Relaxed point defects in LaBiO3 (R3c)

Each is one defect in a periodic cell, named by the atoms that it adds and removes. Nearby atoms may have rearranged, and its site needn't be the most stable one. Unless it was free, the lattice is the bulk crystal's, which may come from another functional.

Co in place of one Bi atom (Bi11CoLa12O36, charge -3, atomic moments summing to 1.1 μB), loosely relaxed in r2SCAN:
60
Lattice="-3.1715 1.8311 -9.8322 -6.343 -7.3243 -4.9161 -9.5145 5.4932 0" pbc="T T T"
O -16.889 -0.127 -13.362
O -10.1 -3.841 -13.079
O -13.494 -1.453 -12.827
La -15.832 -1.834 -12.252
La -9.454 -1.797 -12.206
Bi -6.295 -0.013 -11.447
Bi -12.672 0.057 -11.406
O -11.754 2.196 -10.632
O -14.392 3.468 -10.579
O -11.931 5.082 -10.571
O -8.663 -3.185 -10.351
O -11.178 -1.729 -10.355
O -15.043 -0.393 -10.406
O -8.615 -0.322 -10.373
La -9.523 1.854 -9.961
La -6.432 -3.735 -9.899
La -12.662 -3.585 -9.842
La -12.604 7.228 -9.689
Bi -12.817 3.635 -9.057
Bi -9.5 -1.803 -8.908
Bi -6.274 3.349 -8.75
O -4.22 0.073 -8.304
O -13.472 -2.139 -8.057
O -10.439 0.479 -8.102
O -14.205 1.755 -8.146
O -7.816 1.786 -8.139
O -7.239 -5.121 -8.026
O -11 -3.657 -8.003
O -7.104 -2.195 -8.014
O -10.259 3.35 -8.047
La -12.72 0.021 -7.526
La -6.365 -0.023 -7.425
La -9.541 -5.455 -7.338
Co -4.603 2.44 -6.939
Bi -6.409 -3.719 -6.554
Bi -9.683 1.862 -6.58
O -8.594 -3.857 -5.768
O -11.87 1.668 -5.767
O -11.625 -1.287 -5.684
O -14.326 -0.124 -5.689
O -5.51 1.504 -5.585
O -5.5 -1.41 -5.509
O -8.05 -0.057 -5.484
O -8.623 3.988 -5.46
O -11.137 5.378 -5.509
La -3.185 -1.744 -4.961
La -9.474 -1.91 -4.896
Bi -12.682 -0.111 -4.196
Bi -6.365 0.002 -4.08
Bi -9.527 5.439 -4.031
O -4.078 -3.204 -3.068
O -10.356 -0.393 -3.084
O -7.22 2.271 -3.112
O -10.998 3.552 -3.122
O -7.755 -1.801 -3.02
O -3.941 -0.347 -3.025
La -9.508 1.785 -2.565
Bi -6.355 3.621 -1.61
O -5.073 1.81 -0.875
O -2.252 0.388 -0.621

Co in place of one Bi atom (Bi11CoLa12O36, charge -1, atomic moments summing to 2.9 μB), loosely relaxed in r2SCAN:
60
Lattice="-3.1715 1.8311 -9.8322 -6.343 -7.3243 -4.9161 -9.5145 5.4932 0" pbc="T T T"
O -16.914 -0.07 -13.394
O -10.233 -4.007 -12.994
O -13.565 -1.435 -12.939
La -9.466 -1.899 -12.266
La -15.906 -1.792 -12.268
Bi -12.704 -0.036 -11.477
O -11.238 -1.896 -10.452
O -14.426 3.571 -10.49
O -11.957 5.114 -10.503
O -8.675 -3.236 -10.381
O -14.975 -0.369 -10.423
O -8.729 -0.337 -10.43
O -11.857 2.227 -10.421
La -6.43 -3.705 -9.903
La -9.517 1.854 -9.91
Bi -6.334 3.61 -9.094
Bi -9.552 -1.821 -8.978
Bi -12.77 3.656 -9.021
O -10.428 0.474 -8.102
O -4.206 0.464 -8.092
O -14.227 1.817 -8.076
O -7.82 1.769 -8.089
O -7.212 -5.099 -8.029
O -11.015 -3.699 -7.968
O -13.448 -2.182 -7.971
O -7.208 -2.203 -7.992
O -10.305 3.367 -8.038
La -9.509 -5.492 -7.534
La -6.452 -0.056 -7.451
La -12.698 0.059 -7.519
Co -4.229 1.939 -6.872
Bi -6.355 -3.703 -6.556
Bi -9.634 1.878 -6.584
Bi -12.664 -3.639 -6.498
O -11.869 1.653 -5.776
O -11.646 -1.29 -5.703
O -14.335 -0.006 -5.666
O -8.73 -4.002 -5.63
O -5.477 -1.43 -5.56
O -7.998 -0.037 -5.535
O -5.396 1.524 -5.506
O -11.153 5.467 -5.478
O -8.633 3.999 -5.444
La -9.469 -1.85 -4.977
La -12.671 3.734 -4.986
La -15.756 -1.843 -4.907
La -6.364 3.664 -4.892
Bi -12.65 -0.071 -4.194
Bi -6.349 -0.112 -4.054
Bi -9.529 5.456 -4.038
O -4.083 -3.213 -3.085
O -7.738 -1.873 -3.116
O -10.288 -0.377 -3.1
O -3.993 -0.347 -3.082
O -11.003 3.581 -3.106
O -7.199 2.223 -2.996
La -9.516 1.816 -2.5
Bi -3.16 -1.825 -1.639
O -2.225 0.444 -0.738
O -4.833 1.768 -0.699

Co in place of one Bi atom (Bi11CoLa12O36, charge +1, atomic moments summing to 2.8 μB), loosely relaxed in r2SCAN:
60
Lattice="-3.1715 1.8311 -9.8322 -6.343 -7.3243 -4.9161 -9.5145 5.4932 0" pbc="T T T"
Bi -12.746 -3.614 -14.016
O -10.407 -4.007 -13.028
O -13.642 -1.355 -13.027
O -17.833 -0.08 -12.716
La -9.471 -1.954 -12.257
Bi -12.8 -0.002 -11.51
Bi -6.352 -0.025 -11.416
O -11.226 -1.857 -10.492
O -15.022 -0.289 -10.544
O -11.801 2.229 -10.479
O -14.388 3.554 -10.474
O -11.888 5.159 -10.48
O -8.683 -3.253 -10.371
O -8.729 -0.346 -10.432
La -12.58 -3.7 -9.962
La -6.432 -3.667 -9.842
La -9.52 1.831 -9.85
Bi -15.75 -1.862 -9.044
Bi -9.558 -1.837 -8.981
Bi -12.72 3.639 -9.039
O -4.174 0.36 -8.174
O -10.988 -3.774 -8.088
O -13.383 -2.158 -8.089
O -7.168 -5.15 -7.951
O -10.414 0.499 -7.952
O -14.19 1.8 -7.986
O -7.811 1.8 -7.954
O -10.268 3.394 -8.002
O -7.204 -2.187 -7.947
La -12.677 0.014 -7.416
La -6.377 -0.03 -7.389
La -9.648 5.568 -7.407
Co -3.588 1.794 -7.125
Bi -6.357 -3.684 -6.526
Bi -9.489 1.939 -6.538
O -4.922 1.71 -6.006
O -8.502 4.143 -5.656
O -8.789 -3.983 -5.65
O -11.797 -1.391 -5.581
O -5.477 -1.37 -5.5
O -14.382 -0.091 -5.529
O -7.967 0.046 -5.501
O -11.924 1.51 -5.453
O -11.108 5.389 -5.495
La -9.549 -1.804 -5.055
La -3.153 -1.744 -4.908
Bi -12.674 0.043 -4.106
Bi -6.47 -0.243 -3.929
O -7.716 -1.892 -3.201
O -10.28 -0.319 -3.159
O -7.234 2.247 -3.175
O -4.023 -0.43 -3.051
O -4.021 -3.33 -3.04
O -10.964 3.679 -3.016
La -3.162 1.778 -2.622
La -9.51 1.851 -2.518
Bi -6.323 3.63 -1.718
O -2.331 0.423 -0.699
O -4.886 1.749 -0.727
La -9.59 5.486 -0.241

Co in place of one Bi atom (Bi11CoLa12O36, charge +3, atomic moments summing to 2.9 μB), loosely relaxed in r2SCAN:
60
Lattice="-3.1715 1.8311 -9.8322 -6.343 -7.3243 -4.9161 -9.5145 5.4932 0" pbc="T T T"
Bi -12.74 -3.572 -13.984
O -13.67 -1.26 -13.111
O -17.706 -0.064 -12.753
La -9.391 -2.149 -12.423
O -10.541 -4.508 -12.319
La -15.933 -1.632 -12.332
Bi -12.543 -0.141 -11.559
Bi -6.295 -0.117 -11.421
O -11.254 -1.896 -10.671
O -11.637 2.208 -10.618
O -8.703 -0.314 -10.493
O -14.327 3.471 -10.465
O -11.861 5.189 -10.513
O -8.59 -3.201 -10.409
O -15.094 -0.351 -10.429
La -9.437 1.888 -9.916
La -6.391 -3.7 -9.782
La -3.284 1.811 -9.756
Bi -9.53 -1.794 -9.106
Bi -12.623 3.699 -9.097
Bi -15.431 -1.895 -8.948
O -10.972 -3.805 -8.231
O -4.118 0.139 -8.164
O -13.436 -1.972 -8.113
O -10.274 0.607 -8.021
O -10.174 3.501 -8.023
O -7.143 -5.174 -7.859
O -7.269 -2.203 -7.873
O -7.61 2.022 -7.911
O -14.269 1.808 -7.691
La -12.491 0.201 -7.468
La -6.345 -0.018 -7.438
Bi -12.629 -3.642 -6.762
Co -3.357 1.384 -6.734
Bi -9.372 2.084 -6.569
Bi -6.507 -3.672 -6.457
O -2.369 0.289 -5.769
O -8.532 -3.848 -5.716
O -11.862 -1.31 -5.711
O -8.448 4.156 -5.674
O -7.94 0.055 -5.567
O -5.101 1.066 -5.582
O -11.954 1.51 -5.507
O -5.704 -1.866 -5.414
La -6.012 3.343 -5.276
La -9.521 -1.721 -5.129
O -5.791 -4.943 -4.957
La -3.264 -1.813 -4.913
Bi -6.413 -0.214 -4.025
Bi -12.432 0.071 -4.016
O -10.375 -0.183 -3.338
O -7.196 2.321 -3.31
O -7.802 -1.964 -3.232
O -11.017 3.581 -3.149
O -3.921 -3.429 -2.974
O -4.04 -0.499 -3.016
La -3.129 1.698 -2.653
La -9.448 1.864 -2.543
O -4.761 1.913 -0.727
O -2.318 0.461 -0.581

Fe in place of one Bi atom (Bi11FeLa12O36, charge -1, atomic moments summing to 3.9 μB), loosely relaxed in r2SCAN:
60
Lattice="-3.1715 1.8311 -9.8322 -6.343 -7.3243 -4.9161 -9.5145 5.4932 0" pbc="T T T"
O -13.603 -1.419 -12.997
O -17.177 0.005 -13.014
O -10.274 -4.229 -12.749
La -9.536 -2.038 -12.285
La -15.853 -1.774 -12.34
Bi -12.62 -0.004 -11.533
O -11.73 2.199 -10.611
O -8.743 -0.355 -10.472
O -14.376 3.558 -10.545
O -11.93 5.149 -10.533
O -8.633 -3.266 -10.366
O -11.204 -1.907 -10.446
O -15.008 -0.351 -10.436
La -6.382 -3.685 -9.888
La -9.509 1.834 -9.906
La -3.167 1.822 -9.759
Bi -12.711 3.667 -9.065
Bi -6.373 3.674 -9.097
Bi -15.849 -1.798 -9.017
Bi -9.497 -1.802 -8.984
O -10.433 0.471 -8.059
O -7.233 -5.06 -8.019
O -11.057 -3.701 -8.033
O -13.573 -2.138 -8.042
O -7.121 -2.101 -8.003
O -3.966 0.162 -7.997
O -14.216 1.803 -8.028
O -7.795 1.825 -8.001
O -10.297 3.362 -8.033
La -9.525 -5.476 -7.533
La -12.713 0.052 -7.462
La -6.249 0.067 -7.365
Fe -2.988 1.623 -6.862
Bi -12.749 -3.619 -6.596
Bi -6.371 -3.621 -6.556
Bi -9.545 1.872 -6.584
O -8.765 -3.998 -5.667
O -11.946 1.584 -5.663
O -11.783 -1.349 -5.647
O -14.405 -0.028 -5.554
O -11.352 5.714 -5.637
O -5.472 -1.44 -5.526
O -8.023 -0.054 -5.534
O -5.504 1.424 -5.452
O -8.682 4.076 -5.55
La -9.518 -1.829 -5.02
La -3.176 -1.711 -5.043
La -6.3 3.597 -5.011
Bi -12.698 0.036 -4.152
Bi -6.363 -0.053 -4.056
O -7.814 -2.047 -3.164
O -10.25 -0.361 -3.161
O -11.058 3.575 -3.197
O -4.134 -3.268 -3.114
O -3.98 -0.339 -3.107
O -7.254 2.275 -3.127
La -9.526 1.823 -2.562
Bi -3.202 -1.869 -1.7
O -2.261 0.417 -0.667
O -4.861 1.78 -0.683

Fe in place of one Bi atom (Bi11FeLa12O36, charge +1, atomic moments summing to 3.8 μB), loosely relaxed in r2SCAN:
60
Lattice="-3.1715 1.8311 -9.8322 -6.343 -7.3243 -4.9161 -9.5145 5.4932 0" pbc="T T T"
Bi -12.76 -3.595 -14.028
O -13.649 -1.432 -13.003
O -17.406 -0.066 -12.945
O -10.19 -4.379 -12.677
La -9.492 -2.006 -12.262
La -15.872 -1.796 -12.306
Bi -12.625 -0.042 -11.563
O -11.204 -1.945 -10.497
O -8.759 -0.362 -10.486
O -11.754 2.224 -10.534
O -14.378 3.577 -10.526
O -11.916 5.182 -10.542
O -8.607 -3.26 -10.359
O -15.084 -0.39 -10.442
La -9.519 1.814 -9.88
La -6.369 -3.684 -9.849
Bi -12.696 3.659 -9.086
Bi -9.509 -1.829 -9.001
Bi -15.596 -1.828 -8.905
O -11.04 -3.717 -8.056
O -13.567 -2.084 -8.065
O -4.026 0.332 -8.097
O -7.152 -5.122 -7.965
O -7.155 -2.133 -7.984
O -10.4 0.479 -8.015
O -14.167 1.831 -7.991
O -7.793 1.859 -7.993
O -10.309 3.375 -7.982
La -9.468 -5.485 -7.545
La -6.32 0.045 -7.383
La -12.657 0.085 -7.418
Fe -3.041 1.514 -7.02
Bi -9.495 1.88 -6.56
Bi -6.346 -3.614 -6.532
O -11.749 5.847 -5.897
O -8.777 -3.983 -5.669
O -11.798 -1.371 -5.611
O -8.001 -0.025 -5.56
O -5.45 -1.453 -5.547
O -14.395 -0.036 -5.509
O -5.457 1.4 -5.501
O -11.922 1.543 -5.538
O -8.664 4.086 -5.549
La -9.509 -1.8 -5.035
La -3.182 -1.72 -4.988
La -6.243 3.549 -5.035
Bi -6.317 -0.043 -4.081
Bi -12.664 0.053 -4.129
O -7.819 -2.064 -3.162
O -10.244 -0.354 -3.161
O -4.099 -3.268 -3.108
O -3.98 -0.338 -3.107
O -7.239 2.279 -3.137
O -11.025 3.628 -3.145
La -9.526 1.825 -2.556
Bi -3.188 -1.858 -1.683
Bi -6.348 3.651 -1.679
O -2.296 0.452 -0.679
O -4.902 1.83 -0.659
La -9.561 5.503 -0.161

Fe in place of one Bi atom (Bi11FeLa12O36, charge +3, atomic moments summing to 3.8 μB), loosely relaxed in r2SCAN:
60
Lattice="-3.1715 1.8311 -9.8322 -6.343 -7.3243 -4.9161 -9.5145 5.4932 0" pbc="T T T"
O -13.686 -1.335 -13.095
O -10.392 -4.471 -12.765
O -17.625 -0.115 -12.757
La -9.486 -2.159 -12.305
La -15.969 -1.7 -12.301
Bi -12.697 -0.084 -11.597
O -11.225 -2.047 -10.6
O -8.852 -0.385 -10.529
O -14.978 -0.303 -10.48
O -8.604 -3.283 -10.362
O -11.765 2.237 -10.391
O -14.309 3.63 -10.431
O -11.816 5.128 -10.391
La -9.495 1.756 -9.86
La -6.36 -3.616 -9.824
Bi -6.429 3.697 -9.225
Bi -9.589 -1.87 -9.05
Bi -15.469 -1.82 -8.952
Bi -12.643 3.661 -9.032
O -10.994 -3.848 -8.2
O -13.452 -2.033 -8.167
O -6.976 -5.062 -7.998
O -3.937 -0.092 -8.003
O -7.837 1.964 -7.988
O -7.2 -2.131 -7.935
O -10.362 0.501 -7.945
O -13.793 2.244 -7.933
O -10.813 3.512 -7.83
La -6.302 0.003 -7.366
La -12.643 0.152 -7.368
Fe -3.278 1.478 -6.76
Bi -9.502 1.883 -6.467
Bi -6.57 -3.601 -6.424
O -8.732 -3.923 -5.806
O -4.887 1.426 -5.8
O -8.632 4.143 -5.671
O -11.794 -1.331 -5.646
O -2.275 0.475 -5.593
O -5.609 -1.439 -5.472
O -7.987 0.156 -5.549
O -14.396 -0.01 -5.43
O -11.838 1.521 -5.441
La -6.181 3.423 -5.182
La -9.584 -1.732 -5.099
La -3.231 -1.719 -5.071
Bi -12.666 0.086 -4.076
Bi -6.484 -0.296 -3.9
O -7.725 -2.041 -3.282
O -10.147 -0.313 -3.159
O -7.28 2.338 -3.223
O -11.055 3.635 -3.158
O -4.083 -3.354 -3.105
O -4.087 -0.429 -3.114
La -3.068 1.709 -2.837
La -9.531 1.879 -2.526
Bi -6.258 3.609 -1.787
Bi -3.198 -1.865 -1.711
O -2.272 0.461 -0.771
O -4.91 1.787 -0.78
La -9.519 5.49 -0.029

Fe in place of one Bi atom (Bi11FeLa12O36, charge -3, atomic moments summing to 2.1 μB), loosely relaxed in r2SCAN:
60
Lattice="-3.1715 1.8311 -9.8322 -6.343 -7.3243 -4.9161 -9.5145 5.4932 0" pbc="T T T"
O -16.849 -0.128 -13.421
O -10.023 -3.894 -13.174
O -13.515 -1.448 -12.803
La -9.495 -1.859 -12.222
Bi -6.331 0.009 -11.458
Bi -12.714 0.003 -11.369
O -14.423 3.567 -10.529
O -11.934 5.062 -10.541
O -8.661 -3.206 -10.367
O -15.042 -0.399 -10.433
O -8.648 -0.333 -10.367
O -11.843 2.236 -10.448
O -11.183 -1.777 -10.342
La -12.683 -3.621 -9.852
La -15.932 1.771 -9.933
La -9.533 1.84 -9.93
La -12.565 7.25 -9.819
Bi -12.811 3.621 -9.011
Bi -9.495 -1.825 -8.911
Bi -6.201 3.313 -8.679
O -14.14 1.746 -8.219
O -7.218 -5.107 -8.058
O -13.485 -2.151 -8.073
O -7.049 -2.195 -8.064
O -4.172 0.428 -8.104
O -10.408 0.455 -8.08
O -7.824 1.82 -8.126
O -11.017 -3.691 -8.014
O -10.33 3.326 -8.028
La -12.695 0 -7.556
La -6.4 -0.018 -7.403
La -9.527 5.48 -7.359
La -9.526 -5.453 -7.305
Fe -4.509 2.146 -7.066
Bi -6.394 -3.697 -6.581
Bi -9.711 1.859 -6.544
O -8.545 -3.774 -5.829
O -11.877 1.695 -5.789
O -11.583 -1.251 -5.683
O -14.28 -0.113 -5.735
O -5.513 -1.413 -5.525
O -8.05 -0.061 -5.479
O -5.522 1.509 -5.536
O -8.642 3.984 -5.473
O -11.141 5.393 -5.521
La -3.202 -1.726 -4.969
La -9.461 -1.897 -4.867
Bi -12.678 -0.101 -4.209
Bi -6.352 -0.005 -4.06
Bi -9.53 5.446 -4.043
O -4.123 -3.183 -3.081
O -3.954 -0.317 -3.068
O -7.256 2.239 -3.086
O -11.018 3.548 -3.123
O -7.778 -1.804 -2.98
O -10.372 -0.386 -3.002
La -9.54 1.798 -2.516
Bi -6.341 3.593 -1.617
O -5.117 1.795 -0.89
O -2.215 0.382 -0.692

Fe in place of one Bi atom (Bi11FeLa12O36, charge -2, atomic moments summing to 4.6 μB), loosely relaxed in r2SCAN:
60
Lattice="-3.1715 1.8311 -9.8322 -6.343 -7.3243 -4.9161 -9.5145 5.4932 0" pbc="T T T"
O -17.156 0.007 -13.177
O -10.257 -4.187 -12.874
O -13.648 -1.44 -12.922
La -9.516 -2.029 -12.289
La -15.951 -1.757 -12.172
Bi -12.654 -0.047 -11.485
Bi -6.371 -0.04 -11.474
O -11.883 5.15 -10.565
O -11.184 -1.955 -10.488
O -8.761 -0.333 -10.455
O -11.765 2.218 -10.548
O -14.363 3.547 -10.527
O -8.6 -3.238 -10.362
O -15.018 -0.35 -10.35
La -9.538 1.857 -9.889
La -6.363 -3.679 -9.842
Bi -6.365 3.653 -9.088
Bi -9.517 -1.811 -8.99
Bi -12.751 3.785 -9.042
Bi -15.845 -1.825 -8.791
O -4.232 0.283 -8.392
O -13.286 -2.151 -8.071
O -10.435 0.482 -8.06
O -7.194 -5.048 -7.966
O -10.975 -3.759 -8.042
O -7.169 -2.118 -7.969
O -7.793 1.811 -8.018
O -14.21 1.891 -7.982
O -10.232 3.374 -8.001
La -9.481 -5.494 -7.518
La -12.697 0.094 -7.462
La -6.319 0.06 -7.388
Fe -3.151 1.589 -7.038
Bi -12.64 -3.634 -6.581
Bi -9.557 1.88 -6.555
Bi -6.346 -3.583 -6.505
O -11.82 5.604 -6.167
O -11.865 1.599 -5.663
O -8.769 -3.982 -5.623
O -11.742 -1.325 -5.638
O -14.352 0.039 -5.59
O -5.436 -1.45 -5.544
O -8.031 -0.069 -5.478
O -5.531 1.417 -5.491
O -8.69 4.007 -5.391
La -15.834 -1.813 -5.03
La -9.512 -1.838 -4.958
La -6.318 3.598 -4.986
La -12.641 3.765 -5.003
Bi -6.322 -0.051 -4.066
Bi -12.696 -0.025 -4.129
O -4.109 -3.273 -3.056
O -7.829 -2.054 -3.126
O -10.27 -0.387 -3.092
O -3.945 -0.358 -3.097
O -7.179 2.229 -3.072
O -11.02 3.563 -3.087
La -9.477 1.797 -2.535
O -2.256 0.467 -0.729
O -4.837 1.751 -0.698

Fe in place of one Bi atom (Bi11FeLa12O36, atomic moments summing to 4.7 μB), loosely relaxed in r2SCAN:
60
Lattice="-3.1715 1.8311 -9.8322 -6.343 -7.3243 -4.9161 -9.5145 5.4932 0" pbc="T T T"
Bi -12.739 -3.619 -14.013
O -17.322 -0.16 -13.082
O -13.621 -1.433 -12.986
O -10.164 -4.281 -12.75
La -9.514 -2.041 -12.281
La -15.858 -1.808 -12.302
Bi -12.616 -0.025 -11.558
O -11.744 2.224 -10.563
O -11.945 5.17 -10.571
O -11.203 -1.924 -10.468
O -8.744 -0.348 -10.465
O -14.381 3.561 -10.537
O -8.599 -3.25 -10.353
O -15.032 -0.373 -10.429
La -9.515 1.829 -9.881
La -6.366 -3.685 -9.847
Bi -12.697 3.676 -9.097
Bi -9.497 -1.812 -8.997
Bi -15.694 -1.809 -8.936
O -3.997 0.294 -8.076
O -7.174 -5.093 -7.96
O -11.061 -3.714 -8.035
O -13.609 -2.099 -8.043
O -7.131 -2.114 -7.99
O -10.419 0.471 -8.028
O -14.175 1.833 -7.992
O -7.804 1.839 -7.996
O -10.313 3.358 -7.986
La -9.491 -5.482 -7.529
La -12.682 0.073 -7.435
La -6.292 0.064 -7.385
Fe -2.975 1.497 -6.988
Bi -9.519 1.858 -6.563
Bi -6.34 -3.599 -6.534
O -8.773 -3.994 -5.658
O -11.574 5.825 -5.739
O -11.797 -1.365 -5.631
O -5.434 -1.427 -5.553
O -8.019 -0.059 -5.565
O -11.913 1.545 -5.564
O -14.392 -0.011 -5.546
O -5.523 1.422 -5.489
O -8.684 4.068 -5.521
La -6.375 -7.295 -5.023
La -9.519 -1.82 -5.028
La -3.152 -1.697 -5.004
La -6.276 3.577 -5.01
Bi -6.344 -0.05 -4.084
Bi -12.684 0.034 -4.146
O -7.815 -2.056 -3.173
O -10.255 -0.357 -3.165
O -11.04 3.621 -3.158
O -4.111 -3.269 -3.11
O -4 -0.335 -3.093
O -7.249 2.271 -3.124
La -9.537 1.83 -2.572
Bi -3.209 -1.866 -1.687
Bi -6.387 3.665 -1.667
O -2.308 0.438 -0.676
O -4.9 1.829 -0.652

Fe in place of one Bi atom (Bi11FeLa12O36, charge +2, atomic moments summing to 2.9 μB), loosely relaxed in r2SCAN:
60
Lattice="-3.1715 1.8311 -9.8322 -6.343 -7.3243 -4.9161 -9.5145 5.4932 0" pbc="T T T"
Bi -12.749 -3.589 -14.067
O -13.667 -1.332 -13.072
O -17.632 -0.105 -12.854
O -10.3 -4.326 -12.777
La -9.466 -2.105 -12.27
La -15.938 -1.72 -12.343
Bi -12.69 -0.034 -11.58
Bi -6.358 -0.041 -11.45
O -11.221 -1.971 -10.54
O -8.779 -0.373 -10.473
O -15.036 -0.344 -10.497
O -11.738 2.215 -10.499
O -14.352 3.541 -10.535
O -11.891 5.167 -10.54
O -8.636 -3.28 -10.356
La -6.382 -3.667 -9.834
La -9.482 1.805 -9.818
Bi -12.67 3.61 -9.103
Bi -9.541 -1.843 -9.001
Bi -15.504 -1.829 -8.946
O -11.039 -3.779 -8.137
O -13.517 -2.067 -8.127
O -4.029 0.343 -8.06
O -7.127 -5.138 -7.96
O -7.184 -2.13 -7.959
O -14.159 1.851 -7.978
O -10.311 3.403 -7.952
O -10.364 0.494 -7.941
O -7.762 1.862 -7.915
La -12.637 0.108 -7.388
La -6.357 0.005 -7.321
Fe -3.329 1.496 -6.908
Bi -6.374 -3.657 -6.519
Bi -9.488 1.953 -6.508
O -4.832 1.542 -5.856
O -2.362 0.406 -5.832
O -8.798 -3.965 -5.722
O -11.818 -1.366 -5.611
O -8.595 4.14 -5.631
O -14.386 -0.007 -5.479
O -7.927 0.047 -5.488
O -11.898 1.545 -5.47
O -5.518 -1.431 -5.446
La -9.562 -1.786 -5.113
La -6.161 3.478 -5.135
La -15.873 -1.803 -5.042
La -3.206 -1.712 -4.938
Bi -12.662 0.071 -4.095
Bi -6.482 -0.311 -3.871
O -7.737 -2.015 -3.225
O -10.183 -0.328 -3.193
O -7.246 2.287 -3.222
O -4.071 -3.321 -3.064
O -11.037 3.671 -3.121
O -4.045 -0.413 -3.036
La -3.133 1.78 -2.691
La -9.538 1.873 -2.579
Bi -6.34 3.603 -1.733
O -2.303 0.443 -0.687
O -4.913 1.804 -0.706

Mn in place of one Bi atom (Bi11La12MnO36, charge +4, atomic moments summing to 1.9 μB), loosely relaxed in r2SCAN:
60
Lattice="-3.1715 1.8311 -9.8322 -6.343 -7.3243 -4.9161 -9.5145 5.4932 0" pbc="T T T"
Bi -12.663 -3.594 -14.087
O -13.586 -1.302 -13.119
O -17.805 -0.282 -12.702
La -9.371 -2.036 -12.443
La -15.793 -1.676 -12.419
O -10.44 -4.443 -12.123
Bi -12.525 -0.107 -11.571
Bi -6.291 -0.084 -11.411
O -11.238 -1.872 -10.689
O -11.639 2.258 -10.625
O -15.101 -0.353 -10.5
O -8.717 -0.3 -10.513
O -14.316 3.497 -10.496
O -11.882 5.198 -10.528
O -8.522 -3.112 -10.447
La -9.381 1.883 -9.959
La -6.369 -3.691 -9.804
La -12.691 7.315 -9.834
Bi -12.544 3.617 -9.158
Bi -9.563 -1.798 -9.133
Bi -15.428 -1.872 -8.99
O -10.968 -3.845 -8.311
O -13.421 -1.999 -8.165
O -10.328 0.618 -8.06
O -10.216 3.508 -8.065
O -7.68 1.976 -7.987
O -7.056 -5.229 -7.857
O -7.281 -2.267 -7.866
O -4.094 0.199 -7.906
O -14.229 1.807 -7.709
La -6.483 -0.057 -7.456
La -12.508 0.166 -7.436
Bi -12.601 -3.685 -6.834
Mn -3.444 1.337 -6.765
Bi -9.417 2.061 -6.611
Bi -6.463 -3.694 -6.464
O -8.492 -3.901 -5.72
O -11.913 -1.343 -5.658
O -5.312 1.088 -5.676
O -8.474 4.173 -5.744
O -8.014 0.01 -5.62
O -11.936 1.514 -5.481
O -5.716 -1.887 -5.406
O -2.64 0.69 -5.383
La -6.071 3.391 -5.345
La -9.526 -1.765 -5.136
O -5.722 -4.98 -4.971
La -3.305 -1.808 -4.889
Bi -6.445 -0.138 -4.067
Bi -12.424 0.084 -3.999
O -7.234 2.306 -3.357
O -10.371 -0.194 -3.331
O -7.806 -1.931 -3.238
O -11.036 3.668 -3.162
O -3.906 -3.369 -3.023
O -4.096 -0.489 -3.003
La -3.081 1.661 -2.809
La -9.508 1.909 -2.611
O -4.697 1.89 -0.789
O -2.21 0.379 -0.587

Mn in place of one Bi atom (Bi11La12MnO36, charge +2, atomic moments summing to 1.9 μB), loosely relaxed in r2SCAN:
60
Lattice="-3.1715 1.8311 -9.8322 -6.343 -7.3243 -4.9161 -9.5145 5.4932 0" pbc="T T T"
Bi -12.714 -3.585 -14.134
O -13.569 -1.396 -13.067
O -17.72 -0.309 -12.759
La -15.772 -1.765 -12.424
O -10.3 -4.357 -12.3
La -9.443 -1.937 -12.232
Bi -12.601 0.013 -11.581
Bi -6.314 -0.025 -11.433
O -11.731 2.221 -10.567
O -14.353 3.548 -10.555
O -11.886 5.161 -10.562
O -11.184 -1.871 -10.513
O -15.125 -0.38 -10.547
O -8.724 -0.344 -10.44
O -8.585 -3.178 -10.339
La -6.376 -3.685 -9.857
La -9.471 1.821 -9.888
Bi -12.659 3.564 -9.117
Bi -15.508 -1.824 -8.968
Bi -9.544 -1.834 -8.975
O -11.003 -3.79 -8.208
O -13.491 -2.053 -8.157
O -7.068 -5.191 -7.988
O -10.41 0.543 -8
O -14.127 1.812 -8.006
O -7.81 1.891 -7.994
O -10.333 3.435 -7.982
O -7.187 -2.212 -7.946
O -4.085 0.289 -7.922
La -6.459 -0.022 -7.418
La -12.632 0.087 -7.368
Mn -3.365 1.43 -6.846
Bi -9.492 1.955 -6.56
Bi -6.349 -3.679 -6.523
O -8.747 -3.987 -5.77
O -5.388 1.345 -5.664
O -8.584 4.146 -5.691
O -11.789 -1.397 -5.577
O -8.006 0.005 -5.596
O -5.496 -1.497 -5.508
O -14.381 -0.103 -5.427
O -2.643 0.758 -5.44
O -11.916 1.526 -5.442
La -6.162 3.532 -5.234
La -9.487 -1.803 -5.077
La -3.249 -1.744 -4.908
Bi -12.612 0.041 -4.073
Bi -6.338 -0.033 -4.101
O -7.259 2.328 -3.29
O -7.764 -1.968 -3.166
O -10.232 -0.317 -3.207
O -4.037 -3.279 -3.071
O -11.028 3.69 -3.132
O -4.041 -0.402 -3.022
La -3.067 1.765 -2.791
La -9.534 1.869 -2.611
Bi -6.299 3.615 -1.817
O -2.206 0.411 -0.676
O -4.865 1.817 -0.728
La -9.472 5.433 -0.103
